Relaxed structures: Pnnm RuSb2(010) on Fm-3m SrF2(110)

4 cells of RuSb2(010) on 3 of SrF2(110), with [100] along [001]; the film is strained by −3.1% and −4.3% in the plane and +1.8% along its normal. The learned potential PET-MAD placed the film on the substrate, for up to three pairs of terminations. DFT then relaxed up to 6 Å on each side of the interface, with the rest of the substrate held and the rest of the film rigid, and the same atoms of each slab alone.

The interface (54 F, 28 Ru, 56 Sb and 27 Sr atoms), relaxed in r2SCAN+rVV10:
165
Lattice="0 5.7739 0 -12.2482 0 0 0 0 56" pbc="T T F"
F -10.206 1.354 7.302
F -6.123 1.354 7.302
F -2.04 1.354 7.302
F -10.206 4.419 7.295
F -6.123 4.419 7.295
F -2.04 4.419 7.295
Sr -8.166 0 7.43
Sr -4.083 0 7.43
Sr 0 0 7.43
F -8.165 1.447 9.342
F -4.082 1.447 9.342
F 0.001 1.447 9.342
Sr -10.208 2.887 9.255
Sr -6.125 2.887 9.255
Sr -2.042 2.887 9.255
F -8.165 4.326 9.341
F -4.082 4.326 9.341
F 0.001 4.326 9.341
F -10.207 1.446 11.345
F -6.124 1.446 11.345
F -2.041 1.446 11.345
F -10.206 4.326 11.343
F -6.123 4.326 11.343
F -2.041 4.326 11.343
Sr -8.166 0 11.379
Sr -4.083 0 11.379
Sr -0.001 0 11.379
F -8.165 1.444 13.4
F -4.083 1.444 13.4
F 0 1.444 13.4
Sr -10.207 2.887 13.4
Sr -6.124 2.887 13.4
Sr -2.041 2.887 13.4
F -8.165 4.33 13.4
F -4.083 4.33 13.4
F 0 4.33 13.4
Sr -8.165 0 15.442
Sr -4.083 0 15.442
Sr 0 0 15.442
F -10.207 1.444 15.442
F -6.124 1.444 15.442
F -2.041 1.444 15.442
F -10.207 4.33 15.442
F -6.124 4.33 15.442
F -2.041 4.33 15.442
F -8.165 1.444 17.483
F -4.083 1.444 17.483
F 0 1.444 17.483
Sr -10.207 2.887 17.483
Sr -6.124 2.887 17.483
Sr -2.041 2.887 17.483
F -8.165 4.33 17.483
F -4.083 4.33 17.483
F 0 4.33 17.483
F -10.204 1.428 19.519
F -6.124 1.428 19.519
F -2.045 1.428 19.519
F -10.205 4.314 19.522
F -6.124 4.314 19.525
F -2.043 4.314 19.522
Sr -8.167 5.757 19.497
Sr -4.081 5.757 19.497
Sr 0 5.757 19.494
F -8.162 1.405 21.55
F -4.087 1.405 21.55
F -0.001 1.404 21.537
F -8.169 4.288 21.518
F -4.08 4.288 21.518
F -0.001 4.287 21.507
Sr -10.212 2.85 21.593
Sr -2.037 2.85 21.593
Sr -6.124 2.853 21.587
F -10.219 4.39 23.493
F -6.124 4.406 23.474
F -2.031 4.389 23.494
Sr -8.178 5.715 23.463
Sr -4.072 5.715 23.463
Sr -0.001 5.712 23.457
F -10.214 1.331 23.576
F -6.125 1.346 23.603
F -2.036 1.331 23.577
Sb -9.176 2.732 26.085
Sb -6.14 2.715 26.13
Sb -3.103 2.733 26.084
Sb -0.015 2.76 26.092
Ru -10.727 0.953 27.319
Ru -1.552 0.953 27.318
Ru -7.664 0.933 27.356
Ru -4.615 0.934 27.355
Sb -9.201 4.77 28.171
Sb -6.14 4.78 28.204
Sb -3.078 4.771 28.17
Sb -0.016 4.789 28.169
Sb -10.733 1.901 29.641
Sb -1.546 1.901 29.64
Sb -7.671 1.906 29.659
Sb -4.608 1.906 29.658
Ru -9.205 3.759 30.625
Ru -6.139 3.762 30.637
Ru -3.073 3.759 30.624
Ru -0.015 3.759 30.62
Sb -10.733 5.617 31.612
Sb -7.671 5.617 31.612
Sb -4.609 5.617 31.612
Sb -1.547 5.617 31.612
Sb -9.199 2.73 33.041
Sb -6.137 2.73 33.041
Sb -3.075 2.73 33.041
Sb -0.013 2.73 33.041
Ru -10.73 0.858 34.029
Ru -7.668 0.858 34.029
Ru -4.606 0.858 34.029
Ru -1.544 0.858 34.029
Sb -9.2 4.763 35.02
Sb -6.138 4.763 35.02
Sb -3.076 4.763 35.02
Sb -0.014 4.763 35.02
Sb -10.733 1.876 36.448
Sb -7.671 1.876 36.448
Sb -4.609 1.876 36.448
Sb -1.547 1.876 36.448
Ru -9.202 3.746 37.438
Ru -6.14 3.746 37.438
Ru -3.078 3.746 37.438
Ru -0.016 3.746 37.438
Sb -10.733 5.617 38.427
Sb -7.671 5.617 38.427
Sb -4.609 5.617 38.427
Sb -1.547 5.617 38.427
Sb -9.199 2.73 39.856
Sb -6.137 2.73 39.856
Sb -3.075 2.73 39.856
Sb -0.013 2.73 39.856
Ru -10.73 0.858 40.844
Ru -7.668 0.858 40.844
Ru -4.606 0.858 40.844
Ru -1.544 0.858 40.844
Sb -9.2 4.763 41.836
Sb -6.138 4.763 41.836
Sb -3.076 4.763 41.836
Sb -0.014 4.763 41.836
Sb -10.733 1.876 43.263
Sb -7.671 1.876 43.263
Sb -4.609 1.876 43.263
Sb -1.547 1.876 43.263
Ru -9.203 3.738 44.256
Ru -6.141 3.738 44.256
Ru -3.079 3.738 44.256
Ru -0.017 3.738 44.256
Sb -10.734 5.609 45.218
Sb -7.672 5.609 45.218
Sb -4.61 5.609 45.218
Sb -1.548 5.609 45.218
Sb -9.201 2.718 46.716
Sb -6.139 2.718 46.716
Sb -3.077 2.718 46.716
Sb -0.015 2.718 46.716
Ru -10.734 0.766 47.543
Ru -7.672 0.766 47.543
Ru -4.61 0.766 47.543
Ru -1.548 0.766 47.543
Sb -9.204 4.762 48.784
Sb -6.142 4.762 48.784
Sb -3.08 4.762 48.784
Sb -0.018 4.762 48.784

The strained slab of Pnnm RuSb2(010) alone (28 Ru and 56 Sb atoms), relaxed in r2SCAN+rVV10:
84
Lattice="0 5.7739 0 -12.2482 0 0 0 0 35.84" pbc="T T F"
Sb -9.205 2.645 6.596
Sb -6.143 2.645 6.596
Sb -3.081 2.646 6.595
Sb -0.019 2.645 6.597
Ru -10.736 0.844 7.824
Ru -7.674 0.844 7.824
Ru -4.612 0.844 7.824
Ru -1.551 0.844 7.824
Sb -9.206 4.676 8.656
Sb -6.144 4.676 8.656
Sb -3.082 4.676 8.656
Sb -0.02 4.677 8.656
Sb -10.737 1.807 10.13
Sb -7.675 1.807 10.13
Sb -4.613 1.807 10.13
Sb -1.551 1.807 10.13
Ru -9.206 3.664 11.107
Ru -6.144 3.664 11.107
Ru -3.082 3.664 11.107
Ru -0.02 3.664 11.107
Sb -10.739 5.524 12.094
Sb -7.677 5.524 12.094
Sb -4.615 5.524 12.094
Sb -1.553 5.524 12.094
Sb -9.205 2.637 13.523
Sb -6.143 2.637 13.523
Sb -3.081 2.637 13.523
Sb -0.019 2.637 13.523
Ru -10.735 0.765 14.511
Ru -7.673 0.765 14.511
Ru -4.611 0.765 14.511
Ru -1.549 0.765 14.511
Sb -9.205 4.67 15.502
Sb -6.143 4.67 15.502
Sb -3.081 4.67 15.502
Sb -0.019 4.67 15.502
Sb -10.739 1.783 16.93
Sb -7.676 1.783 16.93
Sb -4.614 1.783 16.93
Sb -1.552 1.783 16.93
Ru -9.207 3.653 17.92
Ru -6.145 3.653 17.92
Ru -3.083 3.653 17.92
Ru -0.021 3.653 17.92
Sb -10.739 5.524 18.909
Sb -7.677 5.524 18.909
Sb -4.615 5.524 18.909
Sb -1.553 5.524 18.909
Sb -9.205 2.637 20.338
Sb -6.143 2.637 20.338
Sb -3.081 2.637 20.338
Sb -0.019 2.637 20.338
Ru -10.735 0.765 21.326
Ru -7.673 0.765 21.326
Ru -4.611 0.765 21.326
Ru -1.549 0.765 21.326
Sb -9.205 4.67 22.318
Sb -6.143 4.67 22.318
Sb -3.081 4.67 22.318
Sb -0.019 4.67 22.318
Sb -10.739 1.783 23.745
Sb -7.676 1.783 23.745
Sb -4.614 1.783 23.745
Sb -1.552 1.783 23.745
Ru -9.209 3.645 24.738
Ru -6.147 3.645 24.738
Ru -3.084 3.645 24.738
Ru -0.022 3.645 24.738
Sb -10.739 5.516 25.7
Sb -7.677 5.516 25.7
Sb -4.615 5.516 25.7
Sb -1.553 5.516 25.7
Sb -9.207 2.625 27.198
Sb -6.145 2.625 27.198
Sb -3.082 2.625 27.198
Sb -0.02 2.625 27.198
Ru -10.74 0.673 28.025
Ru -7.677 0.673 28.025
Ru -4.615 0.673 28.025
Ru -1.553 0.673 28.025
Sb -9.21 4.669 29.266
Sb -6.148 4.669 29.266
Sb -3.086 4.669 29.266
Sb -0.024 4.669 29.266
